Relaxed structures from a DFT study of Co(NO) adsorbed on Co/Si-terminated CoSi(100) precovered with 15.4 Si per nm²

They can include metastable forms and reference structures, such as a clean host or a free molecule. Learned potentials proposed many of the starting structures, and made any amorphous part.

A slab (Co49NOSi66), relaxed in rev-vdW-DF2 with the first 48 atoms held:
117
Lattice="12.4992 0 0 -3.1248 9.3744 0 0 0 27.5" pbc="T T F"
Co 0 2.219 6
Co 6.25 2.219 6
Co 3.125 5.344 6
Co 9.374 5.344 6
Co 0 8.469 6
Co 6.25 8.469 6
Si 0.983 0 6.055
Si 7.232 0 6.055
Si 4.107 3.125 6.055
Si 10.357 3.125 6.055
Si 0.983 6.25 6.055
Si 7.232 6.25 6.055
Si 4.687 0.58 6.874
Si 10.937 0.58 6.874
Co 2.468 1.562 6.929
Co 8.718 1.562 6.929
Si 1.562 3.704 6.874
Si 7.812 3.704 6.874
Co -0.657 4.687 6.929
Co 5.593 4.687 6.929
Si -1.562 6.829 6.874
Si 4.687 6.829 6.874
Co 2.468 7.812 6.929
Co 8.718 7.812 6.929
Co 4.687 2.468 8.21
Co 10.937 2.468 8.21
Co 1.562 5.593 8.21
Co 7.812 5.593 8.21
Co -1.562 8.718 8.21
Co 4.687 8.718 8.21
Si 0.58 1.562 8.264
Si 6.829 1.562 8.264
Si 3.704 4.687 8.264
Si 9.954 4.687 8.264
Si 0.58 7.812 8.264
Si 6.829 7.812 8.264
Co 5.344 0 9.138
Co 11.594 0 9.138
Si 3.125 0.983 9.084
Si 9.374 0.983 9.084
Co 2.219 3.125 9.138
Co 8.469 3.125 9.138
Si 0 4.107 9.084
Si 6.25 4.107 9.084
Co -0.906 6.25 9.138
Co 5.344 6.25 9.138
Si 3.125 7.232 9.084
Si 9.374 7.232 9.084
Co 0.008 2.21 10.424
Co 6.243 2.209 10.435
Co 3.139 5.337 10.433
Co 9.357 5.338 10.436
Co 0.008 8.466 10.441
Co 6.257 8.452 10.428
Si 0.997 0.005 10.483
Si 4.114 3.121 10.48
Si 10.358 3.133 10.466
Si 0.991 6.26 10.477
Si 7.234 6.251 10.492
Si 4.11 9.373 10.472
Si 4.696 0.579 11.303
Si 10.943 0.58 11.27
Co 8.723 1.56 11.327
Si 1.557 3.71 11.278
Si 7.805 3.718 11.282
Co -0.663 4.696 11.326
Si -1.574 6.848 11.272
Si 4.702 6.813 11.293
Co 2.491 1.586 11.365
Co 5.603 4.684 11.366
Co 2.485 7.823 11.372
Co 8.732 7.836 11.356
Co 10.972 2.416 12.631
Co 1.614 5.552 12.645
Si 6.833 1.52 12.744
Si 0.608 1.557 12.685
Co 4.69 2.435 12.701
Si 3.73 4.628 12.714
Co 7.784 5.603 12.706
Si 6.87 7.807 12.7
Co -1.543 8.728 12.678
Co 4.737 8.667 12.652
Si 9.934 4.658 12.752
Si 0.588 7.765 12.75
Si 3.138 0.909 13.497
Si 9.349 0.967 13.45
Co 8.427 3.095 13.485
Si 6.275 3.978 13.512
Si -0.052 4.106 13.452
Co -0.98 6.222 13.471
Si 9.378 7.141 13.493
Si 3.154 7.18 13.49
Co 2.193 9.335 13.643
Co 11.597 0.014 13.707
Co 2.102 3.141 13.659
Co 5.365 6.199 13.665
Si 11.571 2.058 14.867
Si 2.266 5.181 14.914
Si 5.205 8.19 14.903
Si -1.851 9.206 15.025
Si 4.596 2.535 15.087
Si 7.521 6.101 15.105
Si 9.024 4.278 15.384
Si 1.652 8.023 15.409
Si -0.56 7.271 15.462
Si 6.282 0.971 15.578
Si 8.391 2.062 15.628
Si 4.822 4.817 15.582
Si -1.181 5.043 15.565
Si 10.055 0.293 15.74
Co 3.661 6.792 15.691
Si 2.416 1.802 15.803
Si 0.779 3.504 15.824
Si 8.688 8.107 15.921
Si 5.811 6.537 16.839
N 2.696 8.058 16.812
O 6.379 0.016 16.999

A slab (Co49NOSi66), relaxed in rev-vdW-DF2 with the first 48 atoms held:
117
Lattice="12.4992 0 0 -3.1248 9.3744 0 0 0 27.5" pbc="T T F"
Co 0 2.219 6
Co 6.25 2.219 6
Co 3.125 5.344 6
Co 9.374 5.344 6
Co 0 8.469 6
Co 6.25 8.469 6
Si 0.983 0 6.055
Si 7.232 0 6.055
Si 4.107 3.125 6.055
Si 10.357 3.125 6.055
Si 0.983 6.25 6.055
Si 7.232 6.25 6.055
Si 4.687 0.58 6.874
Si 10.937 0.58 6.874
Co 2.468 1.562 6.929
Co 8.718 1.562 6.929
Si 1.562 3.704 6.874
Si 7.812 3.704 6.874
Co -0.657 4.687 6.929
Co 5.593 4.687 6.929
Si -1.562 6.829 6.874
Si 4.687 6.829 6.874
Co 2.468 7.812 6.929
Co 8.718 7.812 6.929
Co 4.687 2.468 8.21
Co 10.937 2.468 8.21
Co 1.562 5.593 8.21
Co 7.812 5.593 8.21
Co -1.562 8.718 8.21
Co 4.687 8.718 8.21
Si 0.58 1.562 8.264
Si 6.829 1.562 8.264
Si 3.704 4.687 8.264
Si 9.954 4.687 8.264
Si 0.58 7.812 8.264
Si 6.829 7.812 8.264
Co 5.344 0 9.138
Co 11.594 0 9.138
Si 3.125 0.983 9.084
Si 9.374 0.983 9.084
Co 2.219 3.125 9.138
Co 8.469 3.125 9.138
Si 0 4.107 9.084
Si 6.25 4.107 9.084
Co -0.906 6.25 9.138
Co 5.344 6.25 9.138
Si 3.125 7.232 9.084
Si 9.374 7.232 9.084
Si 7.239 0.021 10.446
Co 0.005 2.21 10.432
Co 6.245 2.207 10.443
Co 3.132 5.339 10.441
Co 9.361 5.325 10.439
Co 0.003 8.467 10.438
Co 6.264 8.458 10.427
Si 0.993 0.005 10.479
Si 4.115 3.13 10.489
Si 10.356 3.123 10.48
Si 7.241 6.244 10.492
Si 0.985 6.255 10.477
Si 4.692 0.593 11.297
Si 10.949 0.576 11.281
Co 2.498 1.581 11.347
Co 8.731 1.564 11.348
Si 1.565 3.705 11.287
Si 7.807 3.711 11.292
Co -0.662 4.685 11.333
Si -1.573 6.835 11.27
Si 4.702 6.811 11.264
Co 8.744 7.822 11.344
Co 5.603 4.697 11.371
Co 2.465 7.833 11.356
Co 4.739 8.669 12.571
Si 0.627 1.566 12.684
Co 10.981 2.4 12.684
Co 4.684 2.462 12.708
Co 1.602 5.542 12.66
Co 7.79 5.591 12.719
Si 0.562 7.769 12.738
Si 6.894 7.803 12.692
Co -1.544 8.726 12.658
Si 6.823 1.503 12.765
Si 9.939 4.633 12.776
Si 3.733 4.66 12.761
Si 3.114 7.143 13.426
Si 3.146 0.912 13.486
Si 9.376 0.945 13.493
Co 8.431 3.062 13.504
Si 6.282 3.987 13.512
Si -0.045 4.08 13.457
Co -0.981 6.202 13.475
Si 9.391 7.123 13.485
Co 2.184 9.288 13.649
Co 2.133 3.121 13.689
Co 5.357 6.249 13.702
Co 8.473 9.359 13.669
Si 5 8.292 14.681
Si 11.559 1.949 14.931
Si 2.015 5.475 15.011
Si -1.874 9.315 14.966
Si 4.432 2.87 15.089
Si 7.464 6.088 15.131
Si -0.625 7.319 15.431
Si 1.662 7.911 15.418
Si 6.026 1.11 15.499
Si 8.905 4.219 15.451
Si 4.299 5.195 15.544
Si 8.245 1.976 15.614
Si -1.29 5.086 15.577
Si 0.66 3.586 15.801
Si 8.777 8.025 15.81
Si 2.328 1.906 15.867
Si 10.232 0.298 16.003
Si 5.631 6.845 16.599
Co 5.018 9.128 16.575
N 6.337 0.03 16.89
O 2.274 8.305 16.954

A slab (Co49NOSi66), relaxed in rev-vdW-DF2 with the first 48 atoms held:
117
Lattice="12.4992 0 0 -3.1248 9.3744 0 0 0 27.5" pbc="T T F"
Co 0 2.219 6
Co 6.25 2.219 6
Co 3.125 5.344 6
Co 9.374 5.344 6
Co 0 8.469 6
Co 6.25 8.469 6
Si 0.983 0 6.055
Si 7.232 0 6.055
Si 4.107 3.125 6.055
Si 10.357 3.125 6.055
Si 0.983 6.25 6.055
Si 7.232 6.25 6.055
Si 4.687 0.58 6.874
Si 10.937 0.58 6.874
Co 2.468 1.562 6.929
Co 8.718 1.562 6.929
Si 1.562 3.704 6.874
Si 7.812 3.704 6.874
Co -0.657 4.687 6.929
Co 5.593 4.687 6.929
Si -1.562 6.829 6.874
Si 4.687 6.829 6.874
Co 2.468 7.812 6.929
Co 8.718 7.812 6.929
Co 4.687 2.468 8.21
Co 10.937 2.468 8.21
Co 1.562 5.593 8.21
Co 7.812 5.593 8.21
Co -1.562 8.718 8.21
Co 4.687 8.718 8.21
Si 0.58 1.562 8.264
Si 6.829 1.562 8.264
Si 3.704 4.687 8.264
Si 9.954 4.687 8.264
Si 0.58 7.812 8.264
Si 6.829 7.812 8.264
Co 5.344 0 9.138
Co 11.594 0 9.138
Si 3.125 0.983 9.084
Si 9.374 0.983 9.084
Co 2.219 3.125 9.138
Co 8.469 3.125 9.138
Si 0 4.107 9.084
Si 6.25 4.107 9.084
Co -0.906 6.25 9.138
Co 5.344 6.25 9.138
Si 3.125 7.232 9.084
Si 9.374 7.232 9.084
Co 0.003 2.212 10.43
Co 6.255 2.212 10.42
Co 3.131 5.35 10.435
Co 9.372 5.335 10.439
Co 0.002 8.45 10.437
Co 6.243 8.459 10.43
Si 4.117 3.147 10.454
Si 10.361 3.125 10.49
Si 0.985 6.247 10.474
Si 7.238 6.257 10.491
Si -2.139 9.372 10.486
Si 4.106 9.361 10.485
Si 4.693 0.579 11.263
Si 10.946 0.579 11.291
Co 8.725 1.545 11.336
Co 2.469 1.565 11.328
Si 1.577 3.702 11.281
Si 7.815 3.711 11.281
Co -0.655 4.7 11.336
Co 5.616 4.712 11.333
Si -1.568 6.826 11.295
Si 4.698 6.829 11.309
Co 8.723 7.822 11.35
Co 2.473 7.792 11.356
Co 4.703 2.51 12.589
Si 6.833 1.54 12.719
Co 10.995 2.427 12.674
Si 3.754 4.711 12.723
Co 1.592 5.55 12.674
Co 7.802 5.595 12.694
Si 6.844 7.82 12.722
Co -1.558 8.69 12.655
Co 4.701 8.651 12.705
Si 0.622 1.558 12.764
Si 9.945 4.65 12.789
Si 0.575 7.734 12.758
Co 5.355 0.002 13.437
Si 3.218 0.961 13.391
Si 0.004 4.06 13.415
Si 9.357 0.908 13.457
Co 8.439 3.049 13.489
Si 6.293 4.004 13.476
Si 3.055 7.148 13.531
Si 9.365 7.15 13.491
Co 2.251 3.107 13.582
Co -1.008 6.19 13.606
Co 8.402 9.367 13.626
Co 5.324 6.248 13.714
Co 0.067 8.604 14.872
Si -2.095 9.215 14.89
Si 4.557 2.879 14.95
Si 7.373 6.207 15.004
Si 4.672 8.257 15.034
Si 11.453 2.631 15.106
Si 1.958 5.083 15.077
Si 6.147 1.176 15.39
Si 8.538 4.247 15.441
Si 10.785 4.877 15.478
Si 4.271 5.143 15.501
Si 8.344 1.919 15.619
Si 10.368 0.632 15.699
Si 1.201 2.835 15.693
Si 0.051 6.306 15.742
Si 2.337 8.406 15.66
Si 2.916 1.302 15.888
Si 8.611 8.1 15.921
Si 5.651 6.713 16.557
N 0.258 7.77 16.681
O 1.726 7.785 17.096

A slab (Co49NOSi66), relaxed in rev-vdW-DF2 with the first 48 atoms held:
117
Lattice="12.4992 0 0 -3.1248 9.3744 0 0 0 27.5" pbc="T T F"
Co 0 2.219 6
Co 6.25 2.219 6
Co 3.125 5.344 6
Co 9.374 5.344 6
Co 0 8.469 6
Co 6.25 8.469 6
Si 0.983 0 6.055
Si 7.232 0 6.055
Si 4.107 3.125 6.055
Si 10.357 3.125 6.055
Si 0.983 6.25 6.055
Si 7.232 6.25 6.055
Si 4.687 0.58 6.874
Si 10.937 0.58 6.874
Co 2.468 1.562 6.929
Co 8.718 1.562 6.929
Si 1.562 3.704 6.874
Si 7.812 3.704 6.874
Co -0.657 4.687 6.929
Co 5.593 4.687 6.929
Si -1.562 6.829 6.874
Si 4.687 6.829 6.874
Co 2.468 7.812 6.929
Co 8.718 7.812 6.929
Co 4.687 2.468 8.21
Co 10.937 2.468 8.21
Co 1.562 5.593 8.21
Co 7.812 5.593 8.21
Co -1.562 8.718 8.21
Co 4.687 8.718 8.21
Si 0.58 1.562 8.264
Si 6.829 1.562 8.264
Si 3.704 4.687 8.264
Si 9.954 4.687 8.264
Si 0.58 7.812 8.264
Si 6.829 7.812 8.264
Co 5.344 0 9.138
Co 11.594 0 9.138
Si 3.125 0.983 9.084
Si 9.374 0.983 9.084
Co 2.219 3.125 9.138
Co 8.469 3.125 9.138
Si 0 4.107 9.084
Si 6.25 4.107 9.084
Co -0.906 6.25 9.138
Co 5.344 6.25 9.138
Si 3.125 7.232 9.084
Si 9.374 7.232 9.084
Co 0.017 2.22 10.428
Co 6.245 2.217 10.424
Co 3.128 5.331 10.444
Co 9.373 5.338 10.438
Co 0.004 8.463 10.428
Co 6.252 8.454 10.421
Si 0.995 0.006 10.485
Si 4.107 3.134 10.482
Si 10.361 3.134 10.462
Si 0.988 6.251 10.49
Si 7.241 6.256 10.489
Si 4.105 9.364 10.475
Si 4.684 0.588 11.273
Si 10.943 0.571 11.268
Co 8.71 1.554 11.327
Si 1.575 3.699 11.309
Si 7.816 3.715 11.28
Co -0.649 4.699 11.343
Si -1.552 6.844 11.285
Si 4.696 6.808 11.294
Co 2.475 7.798 11.346
Co 2.469 1.574 11.379
Co 5.613 4.701 11.352
Co 8.74 7.832 11.357
Co 10.958 2.409 12.595
Co 4.715 8.634 12.647
Si 6.825 1.534 12.72
Co 4.683 2.489 12.652
Co 1.6 5.537 12.705
Co 7.821 5.599 12.69
Si 6.856 7.805 12.71
Co -1.549 8.697 12.693
Si 0.609 1.524 12.755
Si 3.745 4.67 12.763
Si 9.951 4.655 12.756
Si 0.597 7.788 12.793
Co 5.328 0.005 13.444
Si 9.329 0.901 13.435
Si 3.172 0.891 13.489
Co 8.441 3.061 13.498
Si -0.041 4.042 13.45
Si 6.295 4.001 13.472
Si 3.092 7.18 13.514
Si 9.399 7.162 13.482
Co 11.503 0.02 13.628
Co -0.939 6.212 13.551
Co 2.149 3.111 13.708
Co 5.385 6.207 13.685
Si 11.508 2.067 14.845
Si 4.491 2.771 15.036
Si 2.091 5.21 15.033
Si 4.877 8.227 14.997
Si 7.707 6.059 15.065
Si -1.403 8.771 15.081
Si 6.088 1.092 15.371
Si 9.043 4.149 15.455
Si -1.188 4.954 15.511
Si 4.401 5.078 15.474
Si 8.329 1.928 15.617
Si 0.189 7.072 15.586
Si 2.414 8.246 15.632
Si 10.151 0.301 15.727
Si 2.545 1.626 15.818
Si 8.846 8.155 15.761
Si 0.812 3.179 15.869
Si 5.864 6.609 16.46
Co 0.623 5.213 16.791
N 1.19 5.431 18.327
O 1.621 5.61 19.4

A slab (Co49NOSi66), relaxed in rev-vdW-DF2 with the first 48 atoms held:
117
Lattice="12.4992 0 0 -3.1248 9.3744 0 0 0 27.5" pbc="T T F"
Co 0 2.219 6
Co 6.25 2.219 6
Co 3.125 5.344 6
Co 9.374 5.344 6
Co 0 8.469 6
Co 6.25 8.469 6
Si 0.983 0 6.055
Si 7.232 0 6.055
Si 4.107 3.125 6.055
Si 10.357 3.125 6.055
Si 0.983 6.25 6.055
Si 7.232 6.25 6.055
Si 4.687 0.58 6.874
Si 10.937 0.58 6.874
Co 2.468 1.562 6.929
Co 8.718 1.562 6.929
Si 1.562 3.704 6.874
Si 7.812 3.704 6.874
Co -0.657 4.687 6.929
Co 5.593 4.687 6.929
Si -1.562 6.829 6.874
Si 4.687 6.829 6.874
Co 2.468 7.812 6.929
Co 8.718 7.812 6.929
Co 4.687 2.468 8.21
Co 10.937 2.468 8.21
Co 1.562 5.593 8.21
Co 7.812 5.593 8.21
Co -1.562 8.718 8.21
Co 4.687 8.718 8.21
Si 0.58 1.562 8.264
Si 6.829 1.562 8.264
Si 3.704 4.687 8.264
Si 9.954 4.687 8.264
Si 0.58 7.812 8.264
Si 6.829 7.812 8.264
Co 5.344 0 9.138
Co 11.594 0 9.138
Si 3.125 0.983 9.084
Si 9.374 0.983 9.084
Co 2.219 3.125 9.138
Co 8.469 3.125 9.138
Si 0 4.107 9.084
Si 6.25 4.107 9.084
Co -0.906 6.25 9.138
Co 5.344 6.25 9.138
Si 3.125 7.232 9.084
Si 9.374 7.232 9.084
Co 0.011 2.216 10.425
Co 6.244 2.217 10.423
Co 3.129 5.344 10.437
Co 9.37 5.336 10.439
Co 6.246 8.45 10.434
Co -0.005 8.456 10.43
Si 0.993 0.003 10.485
Si 4.104 3.14 10.483
Si 10.362 3.124 10.481
Si 7.234 6.245 10.492
Si 0.986 6.264 10.484
Si 4.105 9.353 10.489
Si 4.669 0.593 11.271
Si 10.944 0.569 11.277
Co 8.721 1.532 11.337
Si 1.564 3.725 11.264
Si 7.817 3.699 11.28
Co -0.674 4.723 11.344
Si 4.697 6.817 11.306
Si -1.563 6.851 11.289
Co 2.495 7.805 11.328
Co 8.733 7.821 11.339
Co 2.475 1.563 11.352
Co 5.603 4.7 11.361
Co 10.991 2.398 12.637
Si 6.829 1.532 12.696
Co 4.665 2.49 12.656
Co 1.572 5.62 12.682
Co 7.817 5.569 12.689
Si 6.845 7.787 12.726
Co 4.71 8.604 12.723
Co -1.541 8.691 12.718
Si 0.627 1.513 12.763
Si 9.951 4.639 12.792
Si 3.742 4.727 12.777
Si 0.595 7.821 12.751
Co 5.326 0.02 13.412
Si -0.01 4.067 13.387
Si 9.362 7.145 13.439
Si 9.371 0.867 13.463
Co 8.453 3.018 13.483
Co 2.153 3.19 13.463
Si 6.297 3.957 13.475
Si 3.015 7.196 13.531
Si 3.13 0.954 13.558
Co -0.975 6.23 13.641
Co 8.391 9.347 13.601
Co 5.399 6.155 13.751
Si 11.723 2.219 14.949
Si 4.624 2.647 15.065
Si 2.066 4.799 15.132
Si 7.565 6.122 15.064
Si 4.687 8.12 15.076
Si -1.276 8.169 15.056
Si 6.324 1.044 15.283
Si 8.816 4.17 15.405
Si -1.367 4.641 15.457
Si 4.382 4.979 15.507
Si 8.468 1.87 15.633
Si 1.46 2.478 15.588
Si 2.259 8.332 15.616
Si 10.42 0.456 15.727
Si 8.869 8.076 15.701
Si 0.259 6.223 15.785
Si 3.116 0.917 16.014
Si 5.759 6.579 16.525
Co 0.313 8.204 16.756
N 0.01 8.058 18.37
O -0.24 7.934 19.505
